Relaxed surfaces of Ga2GeZnN4 (I-4)

Miller indices refer to the conventional cell with roughly a = 4.5 Å, c = 9.0 Å. A slab's termination, or an adsorbate's site, needn't be the most stable one. Unless it was free, the lattice is the bulk crystal's, which may come from another functional.

A (102) slab (14 Ga, 7 Ge, 28 N and 7 Zn atoms), relaxed in r2SCAN with the first 24 atoms held:
56
Lattice="4.484 0 0 0 12.7169 0 0 0 23.6056" pbc="T T F"
N 3.435 4.747 10.149
N 3.29 11.106 10.149
Zn 0 0.017 10.188
N 3.363 1.696 10.174
Ge 0 3.196 10.188
Ga 0 6.376 10.188
Ga 0 9.555 10.188
N 3.363 7.953 10.277
N 1.048 3.166 11.739
N 1.193 9.525 11.739
Ga 2.242 1.615 11.777
Zn 2.242 4.795 11.777
N 1.121 6.474 11.764
Ge 2.242 7.974 11.777
Ga 2.242 11.153 11.777
N 1.121 0.013 11.867
N 3.435 1.585 13.328
N 3.29 7.944 13.328
Ge 0 0.034 13.367
Ga 0 3.214 13.367
Ga 0 6.393 13.367
Zn 0 9.572 13.367
N 3.363 11.251 13.354
N 3.363 4.791 13.456
N 3.344 1.56 6.944
N 3.505 7.928 6.884
N 3.33 4.888 6.966
Zn 4.257 3.201 7.117
N 3.343 11.112 7.087
Ga 4.274 0.035 7.236
Ge 4.258 6.361 7.238
Ga 4.305 9.537 7.211
Ga 2.262 1.621 8.513
Zn 2.245 7.962 8.536
N 1.212 12.684 8.54
Ga 2.229 4.751 8.564
N 1.089 6.345 8.55
N 1.146 9.628 8.578
Ge 2.236 11.145 8.577
N 1.117 3.182 8.664
N 1.069 0.003 14.924
N 1.189 6.36 14.941
N 1.136 3.299 14.964
Ge 2.244 4.808 15.005
Ga 2.245 7.952 15.006
Ga 2.227 11.194 14.962
Zn 2.26 1.643 15.063
N 1.175 9.575 15.055
Ge 4.278 9.59 16.264
Ga 4.293 0.078 16.377
Ga 4.252 3.215 16.362
Zn 4.286 6.367 16.405
N 3.252 4.769 16.535
N 3.425 8.08 16.536
N 3.422 11.14 16.522
N 3.436 1.62 16.732

A (100) slab (10 Ga, 5 Ge, 20 N and 5 Zn atoms), relaxed in r2SCAN:
40
Lattice="4.484 0 0 0 9.0164 0 0 0 25.1499" pbc="T T F"
N 3.921 1.842 7.1
N 0.499 2.894 7.18
Ga 2.196 2.354 8.025
Ge 4.282 4.468 8.053
Zn 2.621 6.31 8.147
Ga 4.295 0.409 8.271
N 1.078 5.535 9.141
N 3.373 7.942 9.145
N 1.307 1.048 9.222
N 3.235 3.448 9.267
Ga 0.05 6.742 10.248
Zn 4.467 2.289 10.331
Ge 2.254 8.966 10.324
Ga 2.192 4.511 10.393
N 3.453 5.616 11.437
N 1.123 7.905 11.352
N 3.308 1.013 11.453
N 1.103 3.421 11.566
Ga 2.242 2.213 12.575
Ge 0 4.531 12.575
Zn 2.242 6.75 12.575
Ga 0 8.967 12.575
N 3.381 3.421 13.584
N 1.176 1.013 13.697
N 1.031 5.616 13.713
N 3.361 7.905 13.798
Zn 0.017 2.289 14.819
Ga 2.292 4.511 14.757
Ge 2.23 8.966 14.825
Ga 4.434 6.742 14.901
N 3.177 1.048 15.928
N 1.249 3.448 15.883
N 3.406 5.535 16.009
N 1.111 7.942 16.005
Ga 0.189 0.409 16.879
Zn 1.863 6.31 17.003
Ga 2.288 2.354 17.125
Ge 0.202 4.468 17.096
N 0.563 1.842 18.05
N 3.985 2.894 17.97

A (110) slab (8 Ga, 4 Ge, 16 N and 4 Zn atoms), relaxed in r2SCAN with the first 16 atoms held:
32
Lattice="5.5115 0 0 -1.8635 5.1869 0 0 0 25.1398" pbc="T T F"
N 1.829 4.465 10.141
Ga 0 0 10.192
N 0.064 1.956 10.243
Ge 1.824 2.593 10.192
N 2.731 2.018 11.726
Zn 2.756 0 11.777
Ga -0.932 2.593 11.777
N -1.016 4.528 11.828
N 0.005 1.872 13.311
Ge 0 0 13.363
Ga 1.824 2.593 13.363
N 1.888 4.549 13.414
Ga 2.756 0 14.948
Zn -0.932 2.593 14.948
N -0.957 4.612 14.897
N 2.672 1.934 14.999
N 0.028 1.863 6.84
N 1.888 4.544 7.004
Ge 5.4 0.105 7.151
Ga 1.642 2.697 7.21
N -0.94 4.583 8.525
Ga 2.754 0.006 8.588
N 2.688 1.931 8.631
Zn 4.58 2.581 8.562
N 1.842 4.463 16.486
N 0.084 1.939 16.605
Ge 1.836 2.592 16.591
Ga -1.859 5.185 16.617
Ga 4.434 2.739 17.906
Zn 2.606 0.107 17.974
N 2.767 1.992 18.034
N -0.957 4.528 18.147

A (121) slab (12 Ga, 6 Ge, 24 N and 6 Zn atoms), relaxed in r2SCAN with the first 18 atoms held:
48
Lattice="5.5115 0 0 -0.0396 8.4016 0 0 0 25.365" pbc="T T F"
Ge 0 1.197 10.565
N 0.917 4.748 10.885
Ga 4.58 4.197 11.054
N 5.467 7.884 11.319
Ga 3.648 7.196 11.544
N 4.664 2.386 11.737
Zn 2.756 1.795 12.033
N 3.584 5.366 12.234
Ge 1.824 4.795 12.523
N 2.741 8.347 12.842
Ga 0.892 7.795 13.012
N 1.819 3.081 13.276
Ga 0 2.393 13.501
N 0.976 5.984 13.695
Zn 4.58 5.393 13.991
N 5.447 0.563 14.192
Ge 3.648 8.393 14.48
N 4.605 3.543 14.8
N 2.362 6.705 7.175
Ga 0.965 5.439 7.416
N 1.979 8.134 7.363
N 0.99 3.651 7.754
Ga 0.174 8.323 7.89
Zn 4.757 3.078 8.253
N 5.206 6.554 8.265
Ge 3.478 6.079 8.628
N 4.621 1.165 8.849
Ga 2.766 0.511 9.021
N 3.592 4.305 9.287
Ga 1.799 3.581 9.502
N 2.772 7.204 9.902
Zn 0.865 6.581 10.13
N 1.765 1.738 10.173
Ga 2.767 3 14.986
N 3.665 6.689 15.244
Ga 1.836 6.021 15.44
N 2.83 1.189 15.637
Zn 0.952 0.632 16.047
N 1.718 4.161 16.167
Ge 5.457 3.567 16.52
N 0.945 7.165 16.765
Ga 4.651 6.552 17.014
Ga 3.922 0.995 17.245
N -0.002 1.904 17.25
N 4.648 4.764 17.636
Zn 2.812 4.445 17.734
N 3.579 7.79 18.104
Ge 2.037 6.854 18.296

A (110) slab (16 Ga, 8 Ge, 32 N and 8 Zn atoms), relaxed in r2SCAN:
64
Lattice="6.3413 0 0 0 9.0164 0 0 0 26.7251" pbc="T T F"
N 1.54 0.994 6.795
N 4.803 1.035 7.001
Ge 0.023 0.229 7.25
Ga 3.148 0.251 7.273
Zn 1.586 2.544 8.233
Ga 4.736 2.424 8.48
N 3.212 3.442 8.519
N 0.022 7.856 8.489
N 6.293 3.415 8.648
N 3.127 7.895 8.641
Zn 4.748 6.812 8.823
Ga 1.571 6.865 8.858
N 4.706 1.046 10.087
Ga 3.174 4.397 10.104
Ge 6.332 4.415 10.127
N 1.533 5.529 10.126
N 1.63 1.016 10.21
Ge 3.178 0.024 10.26
Ga 6.326 0.042 10.273
N 4.805 5.527 10.251
Ga 1.583 2.228 11.73
Zn 4.758 2.237 11.74
N 0.055 3.412 11.73
N 3.226 7.888 11.731
N 3.117 3.402 11.826
Zn 1.589 6.71 11.815
Ga 4.756 6.699 11.806
N 6.288 7.888 11.832
N 1.533 1.036 13.29
N 4.704 5.536 13.339
N 4.808 1.028 13.386
Ga 0.004 4.466 13.352
Ge 3.167 4.462 13.35
N 1.638 5.544 13.435
Ge 0.004 8.97 13.375
Ga 3.167 8.974 13.373
Zn 1.582 2.202 14.91
Ga 4.756 2.19 14.919
N 3.224 3.38 14.893
N 0.054 7.91 14.899
N 6.286 3.38 14.994
Ga 1.588 6.736 14.995
Zn 4.754 6.745 14.985
N 3.116 7.92 14.995
N 4.707 1.019 16.474
Ga 3.185 4.55 16.452
Ge 6.334 4.533 16.465
N 1.541 5.524 16.515
N 1.637 1.021 16.599
N 4.805 5.554 16.638
Ge 3.18 8.924 16.599
Ga 6.337 8.905 16.621
Zn 4.764 2.304 17.902
Ga 1.6 2.356 17.867
N 0.043 3.387 18.084
N 3.219 7.923 18.077
N 3.149 3.348 18.236
Ga 4.776 6.933 18.245
N 6.3 7.951 18.206
Zn 1.585 7.052 18.492
Ge 3.147 4.737 19.475
Ga 0.022 4.759 19.452
N 4.709 5.543 19.725
N 1.631 5.502 19.93
